Relaxed crystal structures

Mg30CdCoO32 (P4/mmm), relaxed in r2SCAN+U:
{"group": "P4/mmm", "cell": {"a": 8.456, "c": 8.457}, "sites": [["Mg", "1a", 0, 0, 0], ["Mg", "1c", 0.5, 0.5, 0], ["Mg", "2e", 0, 0.5, 0.5], ["Mg", "2f", 0, 0.5, 0], ["Mg", "4j", 0.2502, 0.2502, 0], ["Mg", "4k", 0.2524, 0.2524, 0.5], ["Mg", "8s", 0.2524, 0, 0.2477], ["Mg", "8t", 0.2503, 0.5, 0.2499], ["Cd", "1b", 0, 0, 0.5], ["Co", "1d", 0.5, 0.5, 0.5], ["O", "2g", 0, 0, 0.2364], ["O", "2h", 0.5, 0.5, 0.2464], ["O", "4i", 0, 0.5, 0.2479], ["O", "4l", 0.2519, 0, 0], ["O", "4m", 0.2634, 0, 0.5], ["O", "4n", 0.2503, 0.5, 0], ["O", "4o", 0.249, 0.5, 0.5], ["O", "8r", 0.2499, 0.2499, 0.2505]]}

Cu2CoTeO6 (I212121), relaxed in r2SCAN+U:
{"group": "I2_12_12_1", "cell": {"a": 9.519, "b": 9.612, "c": 9.608}, "sites": [["Cu", "4a", 0.2182, 0, 0.25], ["Cu", "4b", 0.25, 0.2797, 0], ["Cu", "4b", 0.25, 0.7759, 0], ["Cu", "4c", 0, 0.25, 0.7205], ["Co", "4a", 0.7154, 0, 0.25], ["Co", "4c", 0, 0.25, 0.2112], ["Te", "8d", 0.0046, 0.0024, -0.0018], ["O", "8d", 0.0711, 0.3785, 0.855], ["O", "8d", 0.0729, 0.1157, 0.3553], ["O", "8d", 0.123, 0.3619, 0.5836], ["O", "8d", 0.1268, 0.1421, 0.0756], ["O", "8d", 0.1398, 0.4154, 0.1176], ["O", "8d", 0.1485, 0.0818, 0.6188]]}

Cu2CoTeO6 (I212121), relaxed in HSE06:
{"group": "I2_12_12_1", "cell": {"a": 9.521, "b": 9.599, "c": 9.599}, "sites": [["Cu", "4a", 0.2173, 0, 0.25], ["Cu", "4b", 0.25, 0.2803, 0], ["Cu", "4b", 0.25, 0.7769, 0], ["Cu", "4c", 0, 0.25, 0.72], ["Co", "4a", 0.7146, 0, 0.25], ["Co", "4c", 0, 0.25, 0.2108], ["Te", "8d", 0.0043, 0.0022, -0.0016], ["O", "8d", 0.0702, 0.3798, 0.8555], ["O", "8d", 0.0723, 0.115, 0.356], ["O", "8d", 0.1216, 0.3621, 0.582], ["O", "8d", 0.1251, 0.1421, 0.0743], ["O", "8d", 0.1392, 0.4165, 0.117], ["O", "8d", 0.1477, 0.0803, 0.6177]]}

BaCo2Si2O7 (C2/c), relaxed in r2SCAN+U:
{"group": "C2/c", "cell": {"a": 7.246, "b": 12.814, "c": 13.745, "beta": 90.22}, "sites": [["Ba", "8f", 0.1982, 0.0185, 0.1222], ["Co", "4e", 0, 0.229, 0.25], ["Co", "4e", 0, 0.7728, 0.25], ["Co", "8f", 0.0315, 0.2294, 0.5105], ["Si", "8f", 0.1765, 0.3938, 0.6186], ["Si", "8f", 0.2097, 0.3773, 0.134], ["O", "8f", 0.0043, 0.3185, 0.8668], ["O", "8f", 0.0726, 0.2786, 0.1156], ["O", "8f", 0.0879, 0.4867, 0.1221], ["O", "8f", 0.1238, 0.111, 0.9436], ["O", "8f", 0.1692, 0.1153, 0.2977], ["O", "8f", 0.219, 0.1357, 0.7544], ["O", "8f", 0.2494, 0.1357, 0.489]]}

BaCo3(P2O7)2 (P21/c), relaxed in r2SCAN+U:
{"group": "P2_1/c", "cell": {"a": 7.598, "b": 7.847, "c": 9.68, "beta": 112.83}, "sites": [["Ba", "2a", 0, 0, 0], ["Co", "2b", 0.5, 0, 0], ["Co", "4e", 0.3158, 0.123, 0.4739], ["P", "4e", 0.1103, 0.0478, 0.6991], ["P", "4e", 0.3996, 0.703, 0.1964], ["O", "4e", 0.0897, 0.5076, 0.8105], ["O", "4e", 0.1265, 0.165, 0.5812], ["O", "4e", 0.1926, 0.6358, 0.1792], ["O", "4e", 0.2343, 0.1106, 0.8586], ["O", "4e", 0.361, 0.6268, 0.6176], ["O", "4e", 0.4784, 0.5765, 0.1149], ["O", "4e", 0.49, 0.2078, 0.134]]}
